Relaxed point defects in CrN2 (P63/mmc)

Each is one defect in a periodic cell, named by the atoms that it adds and removes. Nearby atoms may have rearranged, and its site needn't be the most stable one. Unless it was free, the lattice is the bulk crystal's, which may come from another functional.

Cr in place of one N atom (Cr37N71, charge -3), loosely relaxed in r2SCAN:
108
Lattice="-2.714 9.4015 0 6.785 -2.3504 7.32 6.785 -2.3504 -7.32" pbc="T T T"
Cr 4.073 6.159 -6.735
Cr 6.789 -0.853 -5.485
Cr 5.434 1.522 -5.493
Cr 4.073 3.819 -5.474
Cr 5.637 6.252 -5.401
N 4.075 6.982 -4.376
N 5.441 -0.044 -4.336
N 8.137 -0.033 -4.339
N 4.078 2.301 -4.322
N 6.787 2.318 -4.332
N 2.699 4.666 -4.319
N 5.441 4.654 -4.317
N 9.538 -2.324 -2.958
N 2.719 0.004 -2.995
N 5.436 -0.018 -2.996
N 8.146 -0.014 -2.997
N 4.076 2.332 -2.983
N 6.784 2.337 -2.991
N 2.708 4.683 -2.982
N 5.431 4.672 -2.98
N 8.134 4.703 -3
N 4.071 7.029 -3.004
N 1.32 7.075 -2.953
Cr 1.368 0.812 -1.875
Cr 5.431 -1.579 -1.83
Cr 8.142 -1.576 -1.836
Cr 10.869 -1.556 -1.821
Cr 4.084 0.778 -1.833
Cr 6.792 0.778 -1.835
Cr 9.498 0.776 -1.839
Cr 2.717 3.132 -1.829
Cr 5.43 3.119 -1.825
Cr 8.132 3.136 -1.836
Cr 1.351 5.484 -1.822
Cr 4.069 5.479 -1.839
Cr 6.78 5.485 -1.833
Cr -0.005 7.848 -1.811
N 9.502 -2.352 -0.672
N 12.214 -2.355 -0.678
N 2.728 0.019 -0.672
N 5.441 -0.003 -0.681
N 8.144 -0.006 -0.679
N 10.859 -0.008 -0.674
N 1.366 2.346 -0.676
N 4.073 2.346 -0.672
N 6.785 2.349 -0.67
N 9.478 2.339 -0.691
N 0 4.691 -0.671
N 2.71 4.696 -0.674
N 5.421 4.698 -0.679
N 8.125 4.713 -0.679
N -1.35 7.041 -0.681
N 4.071 7.043 -0.683
N 1.353 7.052 -0.661
N 9.494 -2.357 0.667
N 12.235 -2.406 0.662
N 2.76 0.014 0.672
N 5.451 0.01 0.659
N 8.149 -0.006 0.662
N 10.863 -0.045 0.666
N 1.346 2.305 0.663
N 9.507 2.33 0.674
N 4.076 2.354 0.668
N 6.785 2.359 0.673
N 0 4.672 0.671
N 2.703 4.691 0.667
N 5.406 4.706 0.661
N 8.096 4.709 0.666
N -1.364 7.023 0.681
N 4.066 7.048 0.658
N 1.358 7.05 0.679
Cr 10.833 -3.141 1.831
Cr 4.124 -0.762 1.833
Cr 6.795 -0.781 1.812
Cr 9.502 -0.802 1.825
Cr 2.741 1.57 1.832
Cr 5.438 1.58 1.824
Cr 8.132 1.551 1.834
Cr 1.354 3.889 1.825
Cr 4.06 3.921 1.828
Cr 6.732 3.941 1.835
Cr 0.009 6.231 1.839
Cr 2.708 6.263 1.819
Cr 5.418 6.268 1.818
Cr 9.293 3.909 1.914
N 6.779 -2.345 2.947
N 9.49 -2.353 2.985
N 5.457 0.016 2.98
N 8.148 -0.004 2.977
N 2.805 0.05 3.039
N 4.081 2.363 2.988
N 6.78 2.359 2.987
N 2.701 4.694 2.981
N 5.398 4.713 2.992
N 8.051 4.748 3.043
N 1.359 7.048 2.98
N 6.783 -2.327 4.277
N 5.439 0.024 4.32
N 8.153 0.013 4.315
N 4.077 2.358 4.328
N 6.783 2.358 4.328
N 2.708 4.704 4.323
N 5.416 4.716 4.333
Cr 5.415 -1.539 5.442
Cr 6.795 0.789 5.484
Cr 5.427 3.131 5.488
Cr 4.063 5.525 5.455
N 6.781 -2.22 6.495

Cr in place of one N atom (Cr37N71, charge +2, atomic moments summing to 0.9 μB), loosely relaxed in r2SCAN:
108
Lattice="-2.714 9.4015 0 6.785 -2.3504 7.32 6.785 -2.3504 -7.32" pbc="T T T"
Cr 4.079 6.063 -6.901
Cr 6.786 -0.834 -5.484
Cr 5.435 1.551 -5.492
Cr 4.071 3.856 -5.467
Cr 5.539 6.23 -5.353
N 5.448 -0.018 -4.327
N 8.131 -0.018 -4.331
N 4.075 2.323 -4.312
N 6.795 2.335 -4.327
N 2.691 4.664 -4.293
N 5.449 4.655 -4.29
N 4.076 7.02 -4.317
N 9.518 -2.338 -2.96
N 2.727 0.008 -3.003
N 5.439 -0.01 -2.994
N 8.141 -0.012 -2.996
N 4.077 2.342 -2.98
N 6.785 2.345 -2.992
N 2.712 4.685 -2.965
N 5.43 4.676 -2.961
N 8.13 4.702 -3.001
N 4.072 7.046 -2.971
N 1.339 7.067 -2.96
Cr 1.375 0.815 -1.883
Cr 5.431 -1.568 -1.824
Cr 8.144 -1.569 -1.825
Cr 10.862 -1.555 -1.823
Cr 4.079 0.777 -1.827
Cr 6.791 0.781 -1.832
Cr 9.501 0.779 -1.845
Cr 2.716 3.132 -1.824
Cr 5.431 3.122 -1.818
Cr 8.134 3.137 -1.838
Cr 1.351 5.481 -1.821
Cr 4.071 5.48 -1.82
Cr 6.785 5.479 -1.819
Cr -0.002 7.849 -1.825
N 9.507 -2.35 -0.665
N 12.208 -2.347 -0.676
N 2.712 0.008 -0.663
N 5.433 -0.003 -0.673
N 8.145 -0.002 -0.674
N 10.857 0 -0.669
N 4.068 2.342 -0.667
N 6.785 2.345 -0.667
N 9.471 2.334 -0.705
N 1.365 2.35 -0.677
N -0.003 4.692 -0.672
N 2.71 4.695 -0.666
N 5.428 4.693 -0.664
N 8.143 4.704 -0.664
N -1.335 7.033 -0.699
N 4.073 7.047 -0.671
N 1.355 7.05 -0.664
N 9.507 -2.352 0.669
N 12.226 -2.379 0.66
N 2.724 0.004 0.681
N 5.431 0.002 0.661
N 8.144 -0.001 0.662
N 10.859 -0.023 0.666
N 1.347 2.32 0.659
N 4.065 2.346 0.669
N 6.78 2.349 0.669
N 9.508 2.334 0.657
N 0.002 4.683 0.664
N 2.709 4.69 0.666
N 5.425 4.696 0.668
N 8.135 4.705 0.68
N -1.36 7.024 0.664
N 1.36 7.045 0.67
N 4.073 7.047 0.66
Cr 10.862 -3.135 1.831
Cr 4.086 -0.785 1.831
Cr 6.787 -0.781 1.811
Cr 9.503 -0.785 1.827
Cr 2.711 1.563 1.831
Cr 5.424 1.566 1.824
Cr 8.131 1.559 1.836
Cr 1.352 3.898 1.822
Cr 4.066 3.913 1.825
Cr 6.771 3.916 1.833
Cr 0.011 6.247 1.838
Cr 2.712 6.26 1.816
Cr 5.432 6.265 1.816
Cr 9.391 3.886 1.961
N 6.785 -2.346 2.94
N 9.5 -2.351 2.982
N 2.769 0.033 3.037
N 5.434 0.005 2.977
N 8.132 0.003 2.981
N 6.774 2.341 2.992
N 4.068 2.354 2.986
N 2.707 4.693 2.972
N 5.419 4.701 2.978
N 8.09 4.735 3.036
N 1.362 7.036 2.986
N 6.784 -2.323 4.262
N 5.422 0.02 4.31
N 8.155 0.012 4.311
N 6.783 2.348 4.327
N 4.071 2.352 4.32
N 2.704 4.699 4.305
N 5.428 4.704 4.31
Cr 5.406 -1.534 5.435
Cr 4.068 5.515 5.399
Cr 6.784 0.778 5.481
Cr 5.424 3.129 5.477
N 6.779 -2.192 6.481

Cr in place of one N atom (Cr37N71, charge -2, atomic moments summing to 1 μB), loosely relaxed in r2SCAN:
108
Lattice="-2.714 9.4015 0 6.785 -2.3504 7.32 6.785 -2.3504 -7.32" pbc="T T T"
Cr 4.073 6.144 -6.739
Cr 6.79 -0.842 -5.481
Cr 5.428 1.519 -5.493
Cr 4.071 3.795 -5.475
Cr 5.643 6.264 -5.393
N 4.075 6.988 -4.373
N 5.433 -0.043 -4.335
N 8.146 -0.03 -4.338
N 4.076 2.294 -4.316
N 6.787 2.32 -4.335
N 2.705 4.672 -4.321
N 5.434 4.661 -4.32
N 9.541 -2.324 -2.957
N 2.716 0.003 -2.993
N 5.433 -0.017 -2.996
N 8.147 -0.012 -2.998
N 4.075 2.329 -2.98
N 6.785 2.337 -2.995
N 2.708 4.685 -2.986
N 5.429 4.675 -2.984
N 8.133 4.7 -3.001
N 4.072 7.034 -3.003
N 1.316 7.077 -2.953
Cr 1.368 0.811 -1.874
Cr 5.429 -1.573 -1.83
Cr 8.144 -1.572 -1.835
Cr 10.87 -1.557 -1.821
Cr 4.083 0.775 -1.829
Cr 6.791 0.778 -1.837
Cr 9.5 0.776 -1.839
Cr 2.717 3.132 -1.828
Cr 5.431 3.122 -1.827
Cr 8.134 3.133 -1.836
Cr 1.351 5.484 -1.822
Cr 4.068 5.479 -1.84
Cr 6.782 5.483 -1.832
Cr -0.01 7.848 -1.81
N 9.501 -2.353 -0.673
N 12.214 -2.358 -0.675
N 2.729 0.017 -0.669
N 5.441 -0.002 -0.678
N 8.145 -0.005 -0.678
N 10.86 -0.013 -0.677
N 1.365 2.347 -0.674
N 4.076 2.347 -0.672
N 6.786 2.348 -0.671
N 9.476 2.336 -0.689
N 0 4.689 -0.668
N 2.711 4.696 -0.675
N 5.421 4.698 -0.679
N 8.124 4.71 -0.678
N -1.347 7.039 -0.678
N 4.071 7.045 -0.683
N 1.353 7.052 -0.66
N 9.489 -2.356 0.665
N 12.227 -2.406 0.663
N 10.861 -0.051 0.661
N 2.765 0.016 0.674
N 5.451 0.01 0.661
N 8.149 -0.003 0.662
N 1.352 2.307 0.664
N 9.507 2.333 0.674
N 4.081 2.357 0.667
N 6.786 2.359 0.67
N 0 4.673 0.672
N 2.704 4.692 0.664
N 5.407 4.706 0.659
N 8.092 4.71 0.667
N -1.366 7.027 0.683
N 4.065 7.05 0.656
N 1.358 7.051 0.678
Cr 10.819 -3.139 1.832
Cr 4.126 -0.765 1.834
Cr 6.796 -0.78 1.812
Cr 9.497 -0.808 1.826
Cr 2.756 1.573 1.834
Cr 5.44 1.579 1.824
Cr 8.132 1.555 1.833
Cr 1.359 3.893 1.824
Cr 4.062 3.924 1.826
Cr 6.732 3.936 1.835
Cr 0.009 6.236 1.837
Cr 2.709 6.261 1.818
Cr 5.414 6.267 1.816
Cr 9.291 3.921 1.919
N 6.777 -2.346 2.947
N 9.482 -2.353 2.988
N 5.458 0.016 2.98
N 8.145 0 2.977
N 2.813 0.056 3.042
N 4.087 2.366 2.989
N 6.783 2.357 2.989
N 2.703 4.694 2.979
N 5.399 4.711 2.99
N 8.045 4.752 3.046
N 1.358 7.045 2.98
N 6.782 -2.331 4.276
N 5.438 0.02 4.318
N 8.151 0.013 4.315
N 4.082 2.358 4.327
N 6.786 2.356 4.329
N 2.708 4.701 4.319
N 5.417 4.712 4.329
Cr 5.414 -1.542 5.441
Cr 4.063 5.515 5.448
Cr 6.791 0.784 5.484
Cr 5.429 3.132 5.488
N 6.782 -2.229 6.495

N in place of one Cr atom (Cr35N73, charge +1, atomic moments summing to 1.7 μB), loosely relaxed in r2SCAN:
108
Lattice="-2.714 9.4015 0 6.785 -2.3504 7.32 6.785 -2.3504 -7.32" pbc="T T T"
N 4.071 6.947 -6.693
Cr 5.435 1.569 -5.52
Cr 4.076 3.928 -5.505
Cr 5.437 6.275 -5.522
N 6.788 -0.776 -4.707
N 6.782 -2.173 -4.329
N 5.577 -0.09 -4.327
N 7.992 -0.085 -4.325
N 4.078 2.343 -4.345
N 6.777 2.338 -4.343
N 2.721 4.715 -4.343
N 5.425 4.711 -4.342
N 6.785 -2.328 -2.967
N 9.487 -2.34 -3.01
N 2.721 -0.001 -3.004
N 5.446 -0.009 -2.963
N 8.123 -0.007 -2.96
N 6.787 2.337 -3.009
N 4.076 2.354 -3.01
N 2.729 4.699 -3.008
N 5.429 4.705 -3.005
N 8.142 4.702 -3.001
N 1.368 7.052 -3.003
Cr 10.846 -1.559 -1.852
Cr 5.429 -1.568 -1.819
Cr 8.138 -1.566 -1.819
Cr 1.367 0.781 -1.833
Cr 4.075 0.784 -1.842
Cr 6.783 0.783 -1.818
Cr 9.492 0.781 -1.841
Cr 2.727 3.139 -1.849
Cr 5.431 3.132 -1.845
Cr 8.14 3.13 -1.842
Cr 1.362 5.479 -1.842
Cr 4.076 5.492 -1.844
Cr 6.782 5.485 -1.842
Cr 0.006 7.835 -1.842
N 9.495 -2.353 -0.679
N 2.716 -0.005 -0.685
N 5.425 -0.001 -0.665
N 8.142 -0.001 -0.663
N 10.853 0.004 -0.684
N 4.08 2.349 -0.686
N 9.494 2.347 -0.685
N 6.784 2.35 -0.677
N 0.002 4.701 -0.684
N 2.724 4.705 -0.685
N 5.429 4.698 -0.683
N 8.14 4.699 -0.684
N -1.353 7.045 -0.686
N 1.357 7.045 -0.676
N 4.071 7.05 -0.665
N 12.226 -2.36 -0.648
N 1.343 2.339 -0.637
N 12.111 -2.294 0.628
N 2.71 -0.004 0.649
N 1.472 2.42 0.636
N 0.001 4.699 0.65
N -1.343 7.052 0.65
N 9.494 -2.358 0.659
N 5.432 0.002 0.669
N 8.146 0 0.672
N 10.859 0.013 0.653
N 4.081 2.345 0.652
N 6.785 2.347 0.661
N 9.49 2.35 0.654
N 2.715 4.713 0.65
N 5.426 4.701 0.654
N 8.14 4.7 0.651
N 4.07 7.049 0.671
N 1.36 7.055 0.66
Cr 10.856 -3.152 1.805
Cr 4.071 -0.777 1.824
Cr 6.786 -0.786 1.83
Cr 9.504 -0.786 1.823
Cr 2.712 1.563 1.796
Cr 5.426 1.561 1.822
Cr 8.141 1.567 1.824
Cr 1.357 3.919 1.794
Cr 4.069 3.916 1.818
Cr 6.781 3.912 1.819
Cr 9.487 3.927 1.801
Cr 0.006 6.268 1.82
Cr 2.709 6.267 1.824
Cr 5.426 6.26 1.821
N 9.512 -2.356 2.981
N 2.697 -0.006 2.978
N 5.43 0 2.989
N 8.148 -0.002 2.988
N 6.784 2.342 2.983
N 4.051 2.351 2.978
N 2.705 4.684 2.978
N 5.427 4.694 2.979
N 8.145 4.696 2.982
N 4.072 7.046 2.986
N 1.356 7.054 2.984
N 5.425 0.004 4.326
N 8.15 0.002 4.327
N 6.785 2.348 4.317
N 4.061 2.353 4.313
N 2.709 4.693 4.313
N 5.43 4.696 4.315
N 4.072 7.047 4.324
Cr 5.425 -1.567 5.486
Cr 6.789 0.788 5.489
Cr 5.431 3.13 5.476
Cr 4.071 5.47 5.466
N 6.784 -2.336 6.668

N in place of one Cr atom (Cr35N73, charge +3), loosely relaxed in r2SCAN:
108
Lattice="-2.714 9.4015 0 6.785 -2.3504 7.32 6.785 -2.3504 -7.32" pbc="T T T"
N 4.073 6.913 -6.692
Cr 5.441 1.573 -5.521
Cr 4.082 3.93 -5.502
Cr 5.436 6.277 -5.522
N 6.787 -0.777 -4.712
N 6.786 -2.178 -4.325
N 5.578 -0.083 -4.323
N 7.989 -0.084 -4.323
N 4.081 2.34 -4.343
N 6.782 2.344 -4.339
N 2.726 4.717 -4.343
N 5.423 4.716 -4.339
N 6.785 -2.328 -2.967
N 9.489 -2.329 -3.012
N 2.725 -0.001 -3.008
N 5.447 -0.006 -2.962
N 8.121 -0.006 -2.96
N 6.789 2.339 -3.009
N 4.08 2.356 -3.011
N 2.732 4.702 -3.01
N 5.43 4.709 -3.004
N 8.141 4.704 -3.003
N 1.371 7.059 -3.01
Cr 2.729 3.14 -1.853
Cr 5.43 -1.567 -1.818
Cr 8.137 -1.564 -1.817
Cr 10.848 -1.557 -1.847
Cr 1.371 0.776 -1.835
Cr 4.077 0.783 -1.843
Cr 6.783 0.784 -1.817
Cr 9.491 0.779 -1.84
Cr 5.432 3.135 -1.845
Cr 8.147 3.13 -1.843
Cr 1.36 5.481 -1.844
Cr 4.076 5.494 -1.844
Cr 6.784 5.49 -1.843
Cr -0.002 7.832 -1.846
N 9.493 -2.349 -0.679
N 2.718 -0.007 -0.686
N 5.425 -0.001 -0.663
N 8.14 0 -0.661
N 10.851 0.004 -0.683
N 4.08 2.35 -0.686
N 9.494 2.344 -0.684
N 6.787 2.353 -0.676
N 0.005 4.701 -0.683
N 2.722 4.705 -0.685
N 5.43 4.699 -0.681
N 8.135 4.699 -0.684
N -1.354 7.038 -0.687
N 1.353 7.047 -0.678
N 4.07 7.05 -0.663
N 12.244 -2.372 -0.631
N 1.335 2.334 -0.637
N 12.089 -2.283 0.631
N 2.721 0 0.644
N 4.078 2.342 0.649
N 1.475 2.422 0.627
N 0.005 4.706 0.646
N 2.711 4.713 0.649
N 8.133 4.701 0.646
N -1.34 7.052 0.647
N 9.491 -2.359 0.657
N 5.432 0.001 0.669
N 8.146 -0.001 0.672
N 10.861 0.016 0.653
N 6.784 2.348 0.659
N 9.489 2.348 0.654
N 5.423 4.701 0.651
N 4.07 7.048 0.67
N 1.362 7.054 0.654
Cr 10.861 -3.143 1.798
Cr 4.069 -0.78 1.824
Cr 6.787 -0.789 1.832
Cr 9.504 -0.785 1.826
Cr 2.703 1.557 1.794
Cr 5.422 1.56 1.823
Cr 8.139 1.568 1.823
Cr 1.345 3.92 1.798
Cr 4.065 3.908 1.816
Cr 6.783 3.913 1.82
Cr 9.494 3.929 1.796
Cr 0.008 6.27 1.82
Cr 2.711 6.267 1.823
Cr 5.425 6.256 1.82
N 9.512 -2.355 2.98
N 2.705 0.003 2.98
N 5.43 -0.002 2.993
N 8.146 -0.004 2.989
N 4.046 2.344 2.977
N 6.784 2.338 2.984
N 2.706 4.682 2.976
N 5.422 4.69 2.98
N 8.148 4.698 2.981
N 4.072 7.043 2.991
N 1.358 7.053 2.985
N 5.425 0.002 4.329
N 8.151 0.003 4.326
N 4.051 2.344 4.309
N 6.789 2.349 4.314
N 2.717 4.69 4.31
N 5.416 4.69 4.312
N 4.071 7.044 4.327
Cr 5.419 -1.573 5.488
Cr 6.788 0.793 5.489
Cr 5.426 3.123 5.475
Cr 4.071 5.469 5.472
N 6.786 -2.314 6.686

N in place of one Cr atom (Cr35N73, charge -1, atomic moments summing to 1.7 μB), loosely relaxed in r2SCAN:
108
Lattice="-2.714 9.4015 0 6.785 -2.3504 7.32 6.785 -2.3504 -7.32" pbc="T T T"
N 4.072 6.943 -6.686
Cr 5.418 1.563 -5.53
Cr 4.071 3.915 -5.501
Cr 5.426 6.257 -5.524
N 6.782 -0.785 -4.704
N 6.782 -2.178 -4.33
N 5.578 -0.092 -4.329
N 7.982 -0.094 -4.33
N 4.081 2.337 -4.343
N 6.783 2.335 -4.349
N 2.722 4.716 -4.344
N 5.423 4.702 -4.341
N 6.784 -2.331 -2.965
N 9.487 -2.346 -3.009
N 2.72 0.005 -3
N 5.446 -0.011 -2.962
N 8.12 -0.012 -2.962
N 4.076 2.345 -3.005
N 6.786 2.338 -3.011
N 2.72 4.709 -3.006
N 5.427 4.7 -3.002
N 8.141 4.701 -3
N 1.366 7.055 -3.002
Cr 10.845 -1.562 -1.855
Cr 2.729 3.14 -1.86
Cr 5.428 -1.568 -1.816
Cr 8.138 -1.568 -1.82
Cr 1.361 0.785 -1.833
Cr 4.077 0.78 -1.84
Cr 6.785 0.784 -1.819
Cr 9.493 0.78 -1.845
Cr 5.432 3.129 -1.844
Cr 8.142 3.13 -1.843
Cr 1.362 5.484 -1.84
Cr 4.074 5.492 -1.844
Cr 6.782 5.485 -1.843
Cr 0.004 7.838 -1.839
N 9.494 -2.352 -0.681
N 2.711 -0.002 -0.682
N 5.426 0 -0.664
N 8.143 0 -0.666
N 10.851 0.001 -0.689
N 9.496 2.345 -0.686
N 1.38 2.362 -0.654
N 4.079 2.35 -0.686
N 6.787 2.352 -0.678
N 0 4.694 -0.685
N 2.724 4.703 -0.685
N 5.428 4.7 -0.684
N 8.142 4.698 -0.686
N -1.353 7.043 -0.685
N 1.356 7.048 -0.674
N 4.07 7.05 -0.664
N 12.213 -2.346 -0.649
N 12.129 -2.285 0.636
N 1.433 2.398 0.634
N 6.784 -2.351 0.673
N 9.493 -2.354 0.658
N 2.701 0.001 0.656
N 5.426 0.001 0.673
N 8.144 0.001 0.671
N 10.854 0.007 0.65
N 9.492 2.347 0.654
N 4.084 2.352 0.651
N 6.788 2.351 0.662
N -0.005 4.685 0.654
N 2.719 4.71 0.651
N 5.43 4.704 0.656
N 8.148 4.701 0.651
N -1.349 7.042 0.654
N 1.354 7.049 0.665
Cr 10.852 -3.147 1.806
Cr 4.068 -0.785 1.825
Cr 6.786 -0.784 1.829
Cr 9.502 -0.782 1.822
Cr 2.722 1.574 1.8
Cr 5.432 1.569 1.823
Cr 8.143 1.57 1.822
Cr 1.371 3.914 1.796
Cr 4.077 3.922 1.815
Cr 6.786 3.918 1.819
Cr 9.49 3.921 1.799
Cr 0 6.26 1.82
Cr 2.713 6.267 1.825
Cr 5.429 6.266 1.823
N 9.512 -2.352 2.981
N 2.703 0.006 2.974
N 5.425 0 2.985
N 8.145 0 2.984
N 4.062 2.355 2.976
N 6.788 2.351 2.983
N 2.71 4.688 2.976
N 5.431 4.699 2.979
N 8.146 4.705 2.982
N 1.354 7.049 2.983
N 4.071 7.048 2.987
N 6.786 -2.352 4.327
N 5.425 0.003 4.325
N 8.151 0.004 4.324
N 6.79 2.35 4.32
N 4.069 2.353 4.314
N 2.714 4.694 4.315
N 5.431 4.699 4.317
Cr 5.423 -1.566 5.488
Cr 6.787 0.78 5.486
Cr 5.432 3.131 5.477
Cr 4.073 5.473 5.47
N 6.785 -2.338 6.671

N in place of one Cr atom (Cr35N73, charge -3), loosely relaxed in r2SCAN:
108
Lattice="-2.714 9.4015 0 6.785 -2.3504 7.32 6.785 -2.3504 -7.32" pbc="T T T"
N 4.071 6.981 -6.679
Cr 5.438 1.566 -5.524
Cr 4.068 3.915 -5.504
Cr 5.432 6.272 -5.524
N 6.786 -0.785 -4.692
N 6.784 -2.172 -4.333
N 5.584 -0.091 -4.332
N 7.985 -0.092 -4.335
N 4.087 2.336 -4.347
N 6.784 2.345 -4.339
N 2.722 4.717 -4.345
N 5.42 4.71 -4.346
N 6.785 -2.331 -2.964
N 9.492 -2.349 -3.005
N 2.719 0.003 -2.999
N 5.447 -0.01 -2.962
N 8.125 -0.01 -2.963
N 4.076 2.344 -3.005
N 6.786 2.345 -3.002
N 2.717 4.705 -3.004
N 5.425 4.7 -3.004
N 8.144 4.701 -2.998
N 1.363 7.053 -3
Cr 10.849 -1.561 -1.858
Cr 2.723 3.136 -1.859
Cr 5.427 -1.567 -1.817
Cr 8.141 -1.569 -1.822
Cr 1.351 0.787 -1.833
Cr 4.077 0.78 -1.841
Cr 6.786 0.784 -1.818
Cr 9.495 0.781 -1.846
Cr 5.429 3.13 -1.842
Cr 8.143 3.131 -1.84
Cr 1.362 5.485 -1.838
Cr 4.072 5.49 -1.844
Cr 6.782 5.484 -1.842
Cr 0.003 7.836 -1.839
N 9.499 -2.351 -0.682
N 2.71 0.003 -0.686
N 5.426 0.002 -0.665
N 8.145 -0.001 -0.668
N 10.854 0.001 -0.688
N 9.498 2.346 -0.688
N 4.074 2.35 -0.687
N 6.788 2.353 -0.677
N 0.001 4.694 -0.687
N 2.721 4.7 -0.684
N 5.426 4.7 -0.683
N 8.148 4.703 -0.687
N -1.357 7.046 -0.685
N 1.356 7.048 -0.674
N 4.071 7.049 -0.666
N 12.202 -2.343 -0.65
N 1.369 2.355 -0.649
N 12.157 -2.316 0.641
N 1.414 2.382 0.64
N 6.785 -2.351 0.672
N 9.502 -2.354 0.658
N 2.7 0.008 0.656
N 5.425 0.004 0.674
N 8.145 0 0.671
N 10.859 0.002 0.652
N 4.073 2.348 0.654
N 6.788 2.353 0.664
N 9.497 2.351 0.652
N 0.001 4.684 0.655
N 2.711 4.703 0.655
N 5.429 4.702 0.659
N 8.157 4.71 0.654
N -1.355 7.049 0.655
N 1.354 7.048 0.668
Cr 10.861 -3.144 1.799
Cr 4.066 -0.783 1.825
Cr 6.785 -0.784 1.827
Cr 9.503 -0.785 1.821
Cr 2.711 1.559 1.797
Cr 5.43 1.573 1.823
Cr 8.145 1.569 1.823
Cr 1.346 3.917 1.798
Cr 4.07 3.917 1.814
Cr 6.79 3.919 1.819
Cr 9.494 3.924 1.796
Cr -0.004 6.261 1.821
Cr 2.716 6.266 1.824
Cr 5.43 6.269 1.823
N 9.519 -2.354 2.98
N 2.705 0 2.977
N 5.425 0.003 2.982
N 8.146 -0.002 2.983
N 4.054 2.352 2.973
N 6.788 2.355 2.982
N 2.698 4.684 2.972
N 5.431 4.698 2.975
N 8.146 4.702 2.981
N 1.352 7.046 2.981
N 4.072 7.049 2.983
N 5.425 0.005 4.324
N 8.147 0.002 4.324
N 4.071 2.355 4.314
N 6.789 2.352 4.321
N 2.711 4.695 4.312
N 5.434 4.701 4.316
N 4.073 7.047 4.325
Cr 5.436 -1.561 5.486
Cr 6.786 0.776 5.486
Cr 5.431 3.133 5.477
Cr 4.071 5.473 5.46
N 4.071 7.035 6.67

N in place of one Cr atom (Cr35N73, charge +2, atomic moments summing to 0.8 μB), loosely relaxed in r2SCAN:
108
Lattice="-2.714 9.4015 0 6.785 -2.3504 7.32 6.785 -2.3504 -7.32" pbc="T T T"
N 4.075 6.927 -6.695
Cr 5.434 1.568 -5.526
Cr 4.08 3.927 -5.502
Cr 5.426 6.267 -5.524
N 6.793 -0.78 -4.71
N 6.782 -2.179 -4.325
N 5.582 -0.088 -4.327
N 7.992 -0.083 -4.323
N 4.08 2.338 -4.344
N 6.784 2.341 -4.343
N 2.721 4.716 -4.345
N 5.421 4.711 -4.337
N 6.786 -2.33 -2.965
N 9.487 -2.333 -3.013
N 2.724 -0.001 -3.005
N 5.45 -0.01 -2.964
N 8.123 -0.006 -2.959
N 4.08 2.35 -3.01
N 6.786 2.338 -3.01
N 2.726 4.705 -3.01
N 5.429 4.708 -3.002
N 8.141 4.702 -3.001
N 1.368 7.058 -3.007
Cr 2.731 3.141 -1.855
Cr 5.43 -1.568 -1.817
Cr 8.139 -1.565 -1.818
Cr 10.848 -1.558 -1.847
Cr 1.366 0.781 -1.836
Cr 4.077 0.78 -1.843
Cr 6.784 0.785 -1.817
Cr 9.491 0.779 -1.842
Cr 5.433 3.132 -1.844
Cr 8.141 3.128 -1.842
Cr 1.358 5.483 -1.843
Cr 4.074 5.494 -1.843
Cr 6.783 5.491 -1.842
Cr 0.002 7.833 -1.843
N 6.785 -2.351 -0.663
N 9.494 -2.35 -0.679
N 2.715 -0.004 -0.683
N 5.426 -0.002 -0.664
N 8.142 0 -0.662
N 10.85 0.003 -0.683
N 4.08 2.347 -0.687
N 9.494 2.346 -0.684
N 6.784 2.352 -0.675
N 0.003 4.701 -0.683
N 2.721 4.706 -0.685
N 5.429 4.7 -0.683
N 8.137 4.697 -0.684
N -1.355 7.04 -0.687
N 1.354 7.048 -0.676
N 12.236 -2.366 -0.637
N 1.346 2.34 -0.646
N 12.101 -2.282 0.633
N 2.714 0.001 0.649
N 4.082 2.343 0.649
N 1.479 2.42 0.623
N 0.002 4.702 0.648
N 2.711 4.715 0.649
N 8.141 4.693 0.648
N -1.346 7.049 0.647
N 9.493 -2.357 0.659
N 5.431 -0.001 0.67
N 8.145 0 0.671
N 10.858 0.013 0.654
N 6.784 2.349 0.662
N 9.491 2.349 0.654
N 5.424 4.703 0.651
N 4.072 7.049 0.672
N 1.359 7.053 0.659
Cr 10.862 -3.145 1.799
Cr 4.071 -0.783 1.825
Cr 6.787 -0.786 1.832
Cr 9.501 -0.783 1.824
Cr 2.712 1.57 1.797
Cr 5.424 1.561 1.824
Cr 8.143 1.566 1.822
Cr 1.349 3.926 1.8
Cr 4.067 3.912 1.815
Cr 6.779 3.917 1.819
Cr 9.482 3.929 1.803
Cr 0.002 6.27 1.819
Cr 2.711 6.267 1.824
Cr 5.427 6.258 1.821
N 9.515 -2.353 2.981
N 2.702 0.003 2.975
N 5.428 -0.003 2.992
N 8.146 -0.002 2.989
N 4.054 2.347 2.979
N 6.785 2.342 2.982
N 2.706 4.686 2.978
N 5.423 4.693 2.98
N 8.148 4.691 2.983
N 4.073 7.045 2.988
N 1.355 7.052 2.986
N 5.426 0.002 4.33
N 8.151 0.003 4.325
N 4.056 2.346 4.312
N 6.788 2.348 4.314
N 2.711 4.692 4.312
N 5.425 4.693 4.314
N 4.072 7.047 4.324
Cr 5.421 -1.572 5.489
Cr 6.79 0.79 5.489
Cr 5.427 3.124 5.476
Cr 4.073 5.47 5.468
N 6.785 -2.332 6.672
